Relaxed structures: P63/mmc Ti3AlC2(0001) on F-43m GaAs(111)B

7 cells of Ti3AlC2(0001) on 4 of GaAs(111)B, with [41-50] along [10-1]; the film is strained by −1.5% and −1.5% in the plane and +0.9% along its normal. The learned potential PET-MAD placed the film on the substrate, for up to three pairs of terminations. DFT then relaxed up to 6 Å on each side of the interface, with the rest of the substrate held and the rest of the film rigid, and the same atoms of each slab alone.

The interface (14 Al, 28 As, 28 C, 28 Ga and 42 Ti atoms), relaxed in r2SCAN+rVV10:
140
Lattice="7.9899 0 0 -3.9949 6.9194 0 0 0 53.76" pbc="T T F"
As -2.003 5.761 6.806
Ga -2.003 3.704 8.364
Ga -3.782 6.794 8.373
Ga -0.223 6.79 8.375
As 5.984 1.148 8.893
Ga 1.994 3.463 9.248
As 1.994 1.129 9.513
As -0.03 4.619 9.513
As 4.017 4.624 9.516
Ga 5.992 1.155 11.61
Ga 1.997 1.166 11.934
Ga 0.011 4.606 11.934
Ga 3.985 4.607 11.938
As 0 2.307 12.668
As 3.995 2.307 12.668
As -1.998 5.766 12.668
As 1.998 5.766 12.668
Ga 0 2.307 15.115
Ga 3.995 2.307 15.115
Ga -1.998 5.766 15.115
Ga 1.998 5.766 15.115
As 0 0 15.93
As 3.995 0 15.93
As -1.997 3.46 15.93
As 1.997 3.46 15.93
Ga 0 0 18.377
Ga 3.995 0 18.377
Ga -1.997 3.46 18.377
Ga 1.997 3.46 18.377
As 1.998 1.153 19.192
As 5.992 1.153 19.192
As 0 4.613 19.192
As 3.995 4.613 19.192
Ga 1.998 1.153 21.639
Ga 5.992 1.153 21.639
Ga 0 4.613 21.639
Ga 3.995 4.613 21.639
As 0 2.307 22.454
As 3.995 2.307 22.454
As -1.998 5.766 22.454
As 1.998 5.766 22.454
Ga 0.051 2.35 24.872
Ga -1.965 5.697 24.872
Ga 1.948 5.784 24.872
Ga 3.996 2.303 25.034
As -3.979 6.917 25.498
As -1.906 3.432 25.801
As 1.976 3.546 25.806
As -0.048 6.853 25.8
Ga 0.003 0.015 27.876
Ga -1.325 3.637 28.233
Ga 1.532 3.971 28.245
Ga -0.22 6.266 28.237
As 5.85 1.012 28.48
As 1.949 1.357 28.486
As 4.201 4.586 28.496
Ti -0.584 1.665 30.485
Ti -0.01 4.62 30.454
Ti 2.839 5.602 30.493
Ti -2.275 6.587 30.493
Ti 4.545 0.661 30.584
Ti 2.287 2.65 30.604
Ti 5.14 3.606 30.592
C 7.986 0.003 31.57
C 0.569 2.978 31.605
C -1.718 4.935 31.605
C 1.127 5.933 31.605
C 2.826 0.985 31.655
C 5.718 1.961 31.657
C 3.424 3.981 31.659
Ti 6.279 0.325 32.91
Ti 1.128 1.317 32.91
Ti 3.993 2.309 32.938
Ti -1.134 3.299 32.912
Ti 1.702 4.298 32.916
Ti 4.563 5.284 32.911
Ti -0.58 6.254 32.913
C 4.563 0.662 34.215
C -0.575 1.653 34.21
C 2.275 2.642 34.214
C 5.134 3.633 34.216
C -0.003 4.617 34.211
C 2.85 5.605 34.212
C -2.286 6.596 34.213
Ti 7.984 0.003 35.303
Ti 2.848 0.992 35.303
Ti 5.701 1.98 35.303
Ti 0.565 2.969 35.303
Ti 3.418 3.957 35.303
Ti -1.718 4.946 35.303
Ti 1.136 5.934 35.303
Al 6.271 0.334 37.594
Al 1.135 1.323 37.594
Al 3.988 2.311 37.594
Al -1.148 3.3 37.594
Al 1.706 4.288 37.594
Al 4.559 5.277 37.594
Al -0.577 6.265 37.594
Ti 7.982 0.005 39.887
Ti 2.846 0.993 39.887
Ti 5.699 1.982 39.887
Ti 0.563 2.97 39.887
Ti 3.416 3.958 39.887
Ti -1.72 4.947 39.887
Ti 1.133 5.935 39.887
C 4.558 0.663 40.985
C -0.579 1.651 40.985
C 2.275 2.64 40.985
C 5.129 3.629 40.985
C -0.008 4.617 40.985
C 2.846 5.605 40.985
C -2.291 6.594 40.985
Ti 6.268 0.331 42.282
Ti 1.132 1.32 42.282
Ti 3.985 2.308 42.282
Ti -1.151 3.297 42.282
Ti 1.702 4.285 42.282
Ti 4.556 5.274 42.282
Ti -0.58 6.262 42.282
C 7.983 0.001 43.572
C 2.846 0.99 43.572
C 5.7 1.978 43.572
C 0.563 2.967 43.572
C 3.417 3.955 43.572
C -1.719 4.944 43.572
C 1.134 5.932 43.572
Ti 4.558 0.66 44.678
Ti -0.578 1.648 44.678
Ti 2.275 2.637 44.678
Ti 5.129 3.625 44.678
Ti -0.007 4.614 44.678
Ti 2.846 5.602 44.678
Ti -2.29 6.591 44.678
Al 6.274 0.335 46.931
Al 1.137 1.324 46.931
Al 3.991 2.312 46.931
Al -1.146 3.301 46.931
Al 1.708 4.289 46.931
Al 4.561 5.278 46.931
Al -0.575 6.266 46.931

The slab of F-43m GaAs(111)B alone (28 As and 28 Ga atoms), relaxed in r2SCAN+rVV10:
56
Lattice="7.9899 0 0 -3.9949 6.9194 0 0 0 35.84" pbc="T T F"
As -2.003 5.761 6.703
Ga -2.003 3.704 8.262
Ga -3.782 6.794 8.27
Ga -0.223 6.79 8.272
As 5.984 1.148 8.79
Ga 1.994 3.463 9.145
As 1.994 1.129 9.41
As -0.03 4.619 9.41
As 4.017 4.624 9.413
Ga 5.992 1.155 11.507
Ga 1.997 1.166 11.831
Ga 0.011 4.606 11.831
Ga 3.985 4.607 11.835
As 0 2.307 12.566
As 3.995 2.307 12.566
As -1.998 5.766 12.566
As 1.998 5.766 12.566
Ga 0 2.307 15.012
Ga 3.995 2.307 15.012
Ga -1.998 5.766 15.012
Ga 1.998 5.766 15.012
As 0 0 15.828
As 3.995 0 15.828
As -1.997 3.46 15.828
As 1.997 3.46 15.828
Ga 0 0 18.274
Ga 3.995 0 18.274
Ga -1.997 3.46 18.274
Ga 1.997 3.46 18.274
As 1.998 1.153 19.089
As 5.992 1.153 19.089
As 0 4.613 19.089
As 3.995 4.613 19.089
Ga 1.998 1.153 21.536
Ga 5.992 1.153 21.536
Ga 0 4.613 21.536
Ga 3.995 4.613 21.536
As 0 2.307 22.351
As 3.995 2.307 22.351
As -1.998 5.766 22.351
As 1.998 5.766 22.351
Ga -0.008 2.287 24.794
Ga 3.988 2.31 24.823
Ga -2.019 5.778 24.796
Ga 2.01 5.782 24.794
As 7.985 0.002 25.58
As -1.97 3.481 25.626
As 1.954 3.484 25.618
As -0.005 6.884 25.626
Ga 7.983 0.003 28.005
Ga 3.984 0.524 28.015
Ga 2.434 3.206 28.003
Ga 5.532 3.205 28.015
As 1.917 1.129 29.088
As 6.055 1.116 29.092
As 3.974 4.694 29.087

The strained slab of P63/mmc Ti3AlC2(0001) alone (14 Al, 28 C and 42 Ti atoms), relaxed in r2SCAN+rVV10:
84
Lattice="7.9899 0 0 -3.9949 6.9194 0 0 0 30.24" pbc="T T F"
Ti 4.586 0.66 6.948
Ti -0.551 1.649 6.948
Ti 2.303 2.637 6.948
Ti 5.156 3.626 6.948
Ti 0.02 4.614 6.948
Ti 2.874 5.603 6.948
Ti -2.263 6.591 6.948
C 0.01 0.001 7.997
C 2.864 0.989 7.997
C 5.717 1.977 7.997
C 0.581 2.966 7.997
C 3.434 3.954 7.997
C -1.702 4.943 7.997
C 1.152 5.931 7.996
Ti 6.289 0.332 9.323
Ti 1.152 1.32 9.323
Ti 4.006 2.309 9.323
Ti -1.131 3.297 9.323
Ti 1.723 4.286 9.323
Ti 4.577 5.274 9.323
Ti -0.56 6.263 9.323
C 4.577 0.662 10.611
C -0.559 1.651 10.611
C 2.295 2.639 10.611
C 5.148 3.628 10.611
C 0.012 4.616 10.611
C 2.865 5.605 10.611
C -2.271 6.593 10.611
Ti 0.007 0.002 11.699
Ti 2.86 0.99 11.699
Ti 5.714 1.979 11.699
Ti 0.577 2.967 11.699
Ti 3.431 3.956 11.699
Ti -1.706 4.944 11.699
Ti 1.148 5.933 11.699
Al 6.283 0.333 13.991
Al 1.147 1.321 13.991
Al 4.001 2.31 13.991
Al -1.136 3.298 13.991
Al 1.718 4.287 13.991
Al 4.571 5.275 13.991
Al -0.565 6.264 13.991
Ti 0.004 0.003 16.283
Ti 2.858 0.992 16.283
Ti 5.711 1.98 16.283
Ti 0.575 2.969 16.283
Ti 3.429 3.957 16.283
Ti -1.708 4.945 16.283
Ti 1.146 5.934 16.283
C 4.57 0.661 17.382
C -0.566 1.65 17.382
C 2.287 2.639 17.382
C 5.141 3.627 17.382
C 0.004 4.615 17.382
C 2.858 5.604 17.382
C -2.278 6.592 17.382
Ti 6.28 0.33 18.679
Ti 1.144 1.318 18.679
Ti 3.997 2.307 18.679
Ti -1.139 3.295 18.679
Ti 1.714 4.284 18.679
Ti 4.568 5.272 18.679
Ti -0.568 6.261 18.679
C 0.005 0 19.968
C 2.858 0.988 19.968
C 5.712 1.977 19.968
C 0.576 2.965 19.968
C 3.429 3.954 19.968
C -1.707 4.942 19.968
C 1.146 5.931 19.968
Ti 4.57 0.659 21.074
Ti -0.566 1.647 21.074
Ti 2.288 2.635 21.074
Ti 5.141 3.624 21.074
Ti 0.005 4.612 21.074
Ti 2.858 5.601 21.074
Ti -2.278 6.589 21.074
Al 6.286 0.334 23.328
Al 1.149 1.322 23.328
Al 4.003 2.311 23.328
Al -1.133 3.299 23.328
Al 1.72 4.288 23.328
Al 4.574 5.276 23.328
Al -0.563 6.265 23.328

The interface (14 Al, 28 As, 28 C, 28 Ga and 42 Ti atoms), relaxed in r2SCAN+rVV10:
140
Lattice="7.9899 0 0 -3.9949 6.9194 0 0 0 51.84" pbc="T T F"
As -0.003 0.291 6.745
Ga 3.992 2.481 6.661
As -1.746 3.308 6.744
As 1.741 3.31 6.742
Ga -2.154 5.673 6.662
Ga 2.153 5.671 6.657
As 0 6.915 6.805
Ga 0.002 0.004 9.226
Ga -1.991 3.454 9.226
Ga 1.993 3.455 9.224
Ga 0.003 6.918 9.301
As 1.993 1.155 10.091
As 6.001 1.155 10.092
As 0.002 4.604 10.091
As 3.996 4.611 10.081
Ga 1.998 1.153 12.528
Ga 5.992 1.153 12.528
Ga 0 4.613 12.528
Ga 3.995 4.613 12.528
As 0 2.307 13.343
As 3.995 2.307 13.343
As -1.998 5.766 13.343
As 1.998 5.766 13.343
Ga 0 2.307 15.79
Ga 3.995 2.307 15.79
Ga -1.998 5.766 15.79
Ga 1.998 5.766 15.79
As 0 0 16.605
As 3.995 0 16.605
As -1.997 3.46 16.605
As 1.997 3.46 16.605
Ga 0 0 19.051
Ga 3.995 0 19.051
Ga -1.997 3.46 19.051
Ga 1.997 3.46 19.051
As 1.998 1.153 19.867
As 5.992 1.153 19.867
As 0 4.613 19.867
As 3.995 4.613 19.867
Ga 1.998 1.153 22.313
Ga 5.992 1.153 22.313
Ga 0 4.613 22.313
Ga 3.995 4.613 22.313
As -0.004 2.309 22.849
As 3.994 2.309 22.969
As 2.04 5.707 23.363
As -2.02 5.824 23.367
Ga -0.107 2.8 25.114
Ga 3.941 2.287 25.307
Ga 2.384 5.479 26.092
Ga -2.299 6.437 26.285
As 7.493 0.806 26.454
Ga -0.222 4.664 26.498
As 4.441 0.328 26.565
As 1.953 2.619 26.621
As 5.197 3.814 26.603
Ti 3.849 2.197 28.542
Ti 6.11 0.216 28.605
Ti 1.01 1.191 28.601
Ti -1.292 3.193 28.625
Ti 1.567 4.186 28.599
Ti 4.413 5.19 28.61
Ti -0.736 6.17 28.618
C 2.718 0.896 29.704
C 5.564 1.867 29.683
C 0.433 2.853 29.685
C 3.284 3.856 29.672
C -1.87 4.829 29.703
C 0.985 5.831 29.709
C 3.843 6.813 29.709
Ti 4.411 0.558 30.987
Ti -0.717 1.541 30.99
Ti 2.146 2.532 30.985
Ti 4.985 3.513 30.987
Ti -0.144 4.506 30.996
Ti 2.706 5.498 30.994
Ti -2.43 6.488 30.998
C 6.133 0.224 32.285
C 0.996 1.213 32.285
C 3.849 2.202 32.284
C -1.288 3.187 32.286
C 1.567 4.176 32.282
C 4.42 5.167 32.286
C -0.716 6.154 32.289
Ti 2.712 0.885 33.378
Ti 5.565 1.873 33.378
Ti 0.429 2.862 33.378
Ti 3.282 3.85 33.378
Ti -1.854 4.839 33.378
Ti 0.999 5.827 33.378
Ti 3.853 6.816 33.378
Al 4.425 0.557 35.67
Al -0.712 1.545 35.67
Al 2.142 2.534 35.67
Al 4.995 3.522 35.67
Al -0.141 4.511 35.67
Al 2.713 5.499 35.67
Al -2.424 6.488 35.67
Ti 2.712 0.887 37.962
Ti 5.565 1.876 37.962
Ti 0.429 2.864 37.962
Ti 3.282 3.853 37.962
Ti -1.854 4.841 37.962
Ti 1 5.83 37.962
Ti 3.853 6.818 37.962
C 6.136 0.228 39.061
C 0.999 1.216 39.061
C 3.853 2.205 39.061
C -1.284 3.193 39.061
C 1.57 4.182 39.061
C 4.423 5.17 39.061
C -0.713 6.159 39.061
Ti 4.421 0.558 40.358
Ti -0.716 1.547 40.358
Ti 2.138 2.535 40.358
Ti 4.991 3.524 40.358
Ti -0.145 4.512 40.358
Ti 2.709 5.501 40.358
Ti -2.428 6.489 40.358
C 2.709 0.885 41.647
C 5.563 1.873 41.647
C 0.426 2.862 41.647
C 3.28 3.85 41.647
C -1.857 4.839 41.647
C 0.997 5.827 41.647
C 3.85 6.816 41.647
Ti 6.133 0.226 42.753
Ti 0.997 1.214 42.753
Ti 3.85 2.203 42.753
Ti -1.286 3.192 42.753
Ti 1.568 4.18 42.753
Ti 4.421 5.168 42.753
Ti -0.715 6.157 42.753
Al 4.427 0.555 45.007
Al -0.71 1.544 45.007
Al 2.144 2.532 45.007
Al 4.997 3.521 45.007
Al -0.139 4.509 45.007
Al 2.715 5.498 45.007
Al -2.422 6.486 45.007

The slab of F-43m GaAs(111)B alone (28 As and 28 Ga atoms), relaxed in r2SCAN+rVV10:
56
Lattice="7.9899 0 0 -3.9949 6.9194 0 0 0 34.56" pbc="T T F"
Ga 3.992 2.481 6.811
Ga -2.154 5.673 6.811
Ga 2.153 5.671 6.807
As -0.003 0.291 6.895
As -1.746 3.308 6.893
As 1.741 3.31 6.892
As 0 6.915 6.955
Ga 0.002 0.004 9.376
Ga -1.991 3.454 9.376
Ga 1.993 3.455 9.373
Ga 0.003 6.918 9.451
As 1.993 1.155 10.241
As 6.001 1.155 10.241
As 0.002 4.604 10.24
As 3.996 4.611 10.23
Ga 1.998 1.153 12.677
Ga 5.992 1.153 12.677
Ga 0 4.613 12.677
Ga 3.995 4.613 12.677
As 0 2.307 13.493
As 3.995 2.307 13.493
As -1.998 5.766 13.493
As 1.998 5.766 13.493
Ga 0 2.307 15.939
Ga 3.995 2.307 15.939
Ga -1.998 5.766 15.939
Ga 1.998 5.766 15.939
As 0 0 16.755
As 3.995 0 16.755
As -1.997 3.46 16.755
As 1.997 3.46 16.755
Ga 0 0 19.201
Ga 3.995 0 19.201
Ga -1.997 3.46 19.201
Ga 1.997 3.46 19.201
As 1.998 1.153 20.017
As 5.992 1.153 20.017
As 0 4.613 20.017
As 3.995 4.613 20.017
Ga 1.998 1.153 22.463
Ga 5.992 1.153 22.463
Ga 0 4.613 22.463
Ga 3.995 4.613 22.463
As 3.993 2.303 23.225
As -1.995 5.769 23.225
As 1.993 5.769 23.22
As -0.005 2.309 23.432
Ga 3.99 2.137 25.648
Ga 1.855 5.846 25.645
Ga -1.856 5.853 25.649
Ga -0.017 2.312 26.032
As 2.095 3.512 26.499
As 5.866 3.531 26.506
As 3.995 6.803 26.503
As 0.001 6.917 26.799
Ga 3.969 4.622 27.764
